Relaxed structures: TaNb4Cu4Si4

In TaNb4Cu4Si4, one Cu atom in 8 was replaced by Fe, Zn or Ag. All runs used one cell of 26 atoms, in which the atoms and the lattice relaxed.

TaNb4Cu4Si4 (started in I4/m), relaxed in HSE06:
{"group": "P-1", "cell": {"a": 3.593, "b": 7.411, "c": 7.411, "alpha": 86.63, "beta": 75.97, "gamma": 75.97}, "sites": [["Cu", "2i", 0.104, 0.4781, 0.3138], ["Cu", "2i", 0.4179, 0.6861, 0.4781], ["Nb", "2i", 0.3051, 0.0659, 0.3243], ["Nb", "2i", 0.3708, 0.3242, 0.934], ["Si", "2i", 0.0591, 0.1928, 0.6886], ["Si", "2i", 0.2521, 0.6886, 0.8072], ["Ta", "1a", 0, 0, 0]]}

Fe substituting for Cu in TaNb4Cu4Si4 (I4/m), 1 in 8, spin-polarized, relaxed in r2SCAN:
26
Lattice="0.0011 -0.0001 -7.1903 -5.0783 5.0814 1.7984 5.086 5.0891 -1.7983" pbc="T T T"
Cu 1.055 4.265 -7.185
Nb 3.087 6.405 -7.201
Si 0.613 7.598 -7.192
Nb 1.319 2.001 -5.394
Cu -0.829 4.021 -5.391
Si 2.523 4.487 -5.391
Ta -5.076 5.08 -5.391
Si -2.503 5.684 -5.394
Cu 0.826 6.137 -5.392
Nb -1.301 8.193 -5.392
Si -0.59 2.568 -3.6
Nb -3.092 3.765 -3.595
Cu 1.053 4.262 -3.601
Cu -1.052 5.906 -3.605
Nb 3.096 6.404 -3.591
Si 0.615 7.594 -3.591
Nb 1.315 2.006 -1.795
Cu -0.82 4.02 -1.801
Si 2.51 4.505 -1.8
Ta -5.064 5.079 -1.798
Si -2.484 5.687 -1.795
Fe 0.765 6.116 -1.799
Nb -1.283 8.162 -1.795
Si -0.592 2.573 0.003
Nb -3.095 3.782 0.001
Cu -1.045 5.908 0.014

Fe substituting for Cu in TaNb4Cu4Si4 (I4/m), 1 in 8, spin-polarized, relaxed in PBEsol:
26
Lattice="0 0.001 -7.1452 -5.0578 5.0493 1.7855 5.0622 5.0542 -1.787" pbc="T T T"
Nb 3.058 6.359 -7.163
Si 0.607 7.534 -7.157
Cu 1.049 4.242 -7.142
Nb 1.308 1.988 -5.359
Cu -0.83 3.996 -5.357
Si 2.513 4.456 -5.357
Si -2.496 5.648 -5.361
Cu 0.81 6.09 -5.36
Nb -1.292 8.137 -5.361
Si -0.593 2.55 -3.574
Nb -3.087 3.73 -3.571
Cu 1.043 4.244 -3.575
Cu -1.054 5.865 -3.576
Nb 3.069 6.366 -3.56
Si 0.604 7.527 -3.56
Nb 1.303 1.988 -1.787
Cu -0.793 4.017 -1.789
Si 2.491 4.475 -1.79
Ta -5.045 5.04 -1.788
Si -2.484 5.645 -1.787
Fe 0.823 6.134 -1.788
Nb -1.288 8.112 -1.785
Si -0.59 2.556 0.001
Nb -3.084 3.748 -0.002
Cu -1.046 5.867 0.001
Ta 0.005 10.095 -0.001

Fe substituting for Cu in TaNb4Cu4Si4 (I4/m), 1 in 8, spin-polarized, relaxed in HSE06:
26
Lattice="0 -0.0009 -7.1975 -5.0769 5.0777 1.8 5.1009 5.1012 -1.7987" pbc="T T T"
Ta -0.003 0.002 -7.195
Cu 1.069 4.253 -7.187
Nb 3.123 6.412 -7.196
Si 0.64 7.62 -7.194
Nb 1.321 2 -5.398
Cu -0.836 4.02 -5.397
Si 2.552 4.485 -5.394
Si -2.521 5.691 -5.401
Cu 0.856 6.148 -5.394
Nb -1.29 8.2 -5.402
Si -0.593 2.562 -3.605
Nb -3.094 3.767 -3.599
Cu 1.068 4.252 -3.608
Cu -1.056 5.922 -3.623
Nb 3.13 6.415 -3.602
Si 0.643 7.621 -3.598
Nb 1.321 2.011 -1.797
Cu -0.844 4.005 -1.801
Si 2.533 4.511 -1.804
Ta -5.062 5.082 -1.801
Si -2.49 5.699 -1.795
Fe 0.738 6.102 -1.802
Nb -1.26 8.164 -1.795
Si -0.597 2.563 0.006
Nb -3.094 3.788 0.002
Cu -1.044 5.92 0.026

Zn substituting for Cu in TaNb4Cu4Si4 (I4/m), 1 in 8, relaxed in r2SCAN:
26
Lattice="-0.0004 0 -7.2042 -5.0895 5.1088 1.8008 5.0715 5.0907 -1.8007" pbc="T T T"
Ta 0.006 0.014 -7.205
Cu 1.051 4.258 -7.209
Nb 3.073 6.413 -7.209
Si 0.579 7.657 -7.169
Nb 1.315 1.987 -5.403
Cu -0.823 4.046 -5.405
Si 2.494 4.499 -5.402
Si -2.513 5.708 -5.404
Cu 0.812 6.154 -5.403
Nb -1.337 8.211 -5.391
Ta -0.004 0.011 -3.601
Si -0.611 2.578 -3.604
Nb -3.086 3.805 -3.603
Cu 1.052 4.253 -3.597
Cu -1.056 5.935 -3.607
Nb 3.074 6.408 -3.596
Si 0.582 7.656 -3.637
Nb 1.31 1.982 -1.801
Cu -0.844 4.031 -1.799
Si 2.537 4.456 -1.802
Si -2.518 5.708 -1.801
Zn 0.772 6.113 -1.801
Nb -1.319 8.208 -1.813
Si -0.605 2.581 0.002
Nb -3.106 3.786 0
Cu -1.058 5.936 0.005

Zn substituting for Cu in TaNb4Cu4Si4 (I4/m), 1 in 8, relaxed in PBEsol:
26
Lattice="-0.0003 -0.0001 -7.1648 -5.0671 5.0864 1.791 5.0494 5.0686 -1.7909" pbc="T T T"
Ta 0.006 0.014 -7.165
Cu 1.045 4.238 -7.17
Nb 3.058 6.382 -7.17
Si 0.58 7.627 -7.13
Nb 1.307 1.98 -5.374
Cu -0.822 4.029 -5.375
Si 2.487 4.476 -5.372
Si -2.506 5.686 -5.375
Cu 0.811 6.126 -5.374
Nb -1.328 8.173 -5.361
Ta -0.004 0.011 -3.582
Si -0.612 2.564 -3.585
Nb -3.071 3.791 -3.583
Cu 1.046 4.232 -3.577
Cu -1.05 5.911 -3.587
Nb 3.059 6.378 -3.576
Si 0.584 7.625 -3.617
Nb 1.302 1.975 -1.791
Cu -0.843 4.013 -1.79
Si 2.529 4.433 -1.793
Si -2.51 5.687 -1.791
Zn 0.772 6.085 -1.791
Nb -1.31 8.171 -1.803
Si -0.606 2.566 0.003
Nb -3.09 3.773 0
Cu -1.053 5.913 0.005

Zn substituting for Cu in TaNb4Cu4Si4 (I4/m), 1 in 8, relaxed in HSE06:
26
Lattice="-0.0002 -0.0002 -7.2038 -5.0924 5.1118 1.8009 5.0748 5.0942 -1.8007" pbc="T T T"
Cu 1.057 4.248 -7.208
Nb 3.08 6.414 -7.21
Si 0.587 7.676 -7.167
Nb 1.313 1.984 -5.402
Cu -0.836 4.044 -5.404
Si 2.511 4.493 -5.401
Si -2.528 5.72 -5.403
Cu 0.826 6.162 -5.403
Nb -1.333 8.22 -5.39
Ta -0.005 0.011 -3.6
Si -0.62 2.566 -3.604
Nb -3.092 3.811 -3.602
Cu 1.057 4.243 -3.597
Cu -1.061 5.95 -3.607
Nb 3.081 6.409 -3.595
Si 0.59 7.675 -3.638
Nb 1.308 1.979 -1.802
Cu -0.856 4.029 -1.799
Si 2.553 4.449 -1.802
Si -2.533 5.719 -1.801
Zn 0.785 6.123 -1.8
Nb -1.316 8.217 -1.813
Ta 0.006 0.014 -0.002
Si -0.613 2.569 0.002
Nb -3.112 3.792 0
Cu -1.064 5.952 0.005

Ag substituting for Cu in TaNb4Cu4Si4 (I4/m), 1 in 8, relaxed in r2SCAN:
26
Lattice="0 0.0003 -7.2244 -5.114 5.1301 1.8058 5.0914 5.1075 -1.8063" pbc="T T T"
Cu 1.07 4.225 -7.201
Nb 3.112 6.432 -7.21
Si 0.574 7.697 -7.175
Nb 1.32 1.995 -5.416
Cu -0.84 4.06 -5.422
Si 2.515 4.523 -5.421
Si -2.545 5.728 -5.42
Cu 0.82 6.176 -5.418
Nb -1.338 8.244 -5.407
Cu -1.097 5.97 -3.652
Si 0.58 7.698 -3.661
Ta 0.003 0.019 -3.613
Si -0.602 2.598 -3.619
Nb -3.101 3.825 -3.614
Cu 1.073 4.233 -3.637
Nb 3.114 6.433 -3.628
Nb 1.312 1.997 -1.808
Cu -0.884 4.015 -1.802
Si 2.554 4.462 -1.806
Si -2.515 5.735 -1.804
Ag 0.775 6.134 -1.806
Nb -1.339 8.256 -1.821
Ta 0 0.015 0
Si -0.614 2.587 0.007
Nb -3.118 3.824 0.001
Cu -1.099 5.975 0.039

Ag substituting for Cu in TaNb4Cu4Si4 (I4/m), 1 in 8, relaxed in PBEsol:
26
Lattice="-0.0001 0.0003 -7.1908 -5.0873 5.104 1.7974 5.0669 5.0838 -1.7979" pbc="T T T"
Cu 1.062 4.206 -7.169
Nb 3.095 6.398 -7.171
Si 0.576 7.661 -7.141
Nb 1.311 1.986 -5.391
Cu -0.836 4.041 -5.397
Si 2.505 4.496 -5.395
Si -2.534 5.703 -5.395
Cu 0.816 6.143 -5.394
Nb -1.328 8.203 -5.382
Ta 0.003 0.018 -3.596
Si -0.6 2.583 -3.602
Nb -3.083 3.807 -3.597
Cu 1.066 4.216 -3.618
Cu -1.087 5.938 -3.633
Nb 3.098 6.4 -3.616
Si 0.582 7.661 -3.645
Nb 1.303 1.989 -1.799
Cu -0.876 3.999 -1.794
Si 2.542 4.439 -1.797
Si -2.505 5.71 -1.796
Ag 0.78 6.111 -1.797
Nb -1.329 8.214 -1.812
Ta 0 0.015 0
Si -0.617 2.57 0.007
Nb -3.101 3.807 0.002
Cu -1.09 5.944 0.038

Ag substituting for Cu in TaNb4Cu4Si4 (I4/m), 1 in 8, relaxed in HSE06:
26
Lattice="0.0001 0.0005 -7.2236 -5.1141 5.1291 1.8056 5.0943 5.1094 -1.8063" pbc="T T T"
Cu 1.073 4.218 -7.201
Nb 3.118 6.429 -7.208
Si 0.584 7.708 -7.177
Nb 1.318 1.992 -5.415
Cu -0.853 4.054 -5.421
Si 2.531 4.515 -5.42
Si -2.556 5.735 -5.419
Cu 0.836 6.182 -5.418
Nb -1.332 8.248 -5.407
Si 0.589 7.71 -3.658
Ta 0.002 0.018 -3.612
Si -0.607 2.584 -3.618
Nb -3.106 3.826 -3.613
Cu 1.076 4.227 -3.636
Cu -1.098 5.98 -3.649
Nb 3.121 6.432 -3.629
Nb 1.31 1.994 -1.807
Cu -0.889 4.017 -1.802
Si 2.565 4.458 -1.806
Si -2.53 5.741 -1.804
Ag 0.79 6.14 -1.806
Nb -1.335 8.258 -1.82
Ta 0 0.015 -0.001
Si -0.621 2.574 0.006
Nb -3.123 3.826 0.002
Cu -1.101 5.986 0.037
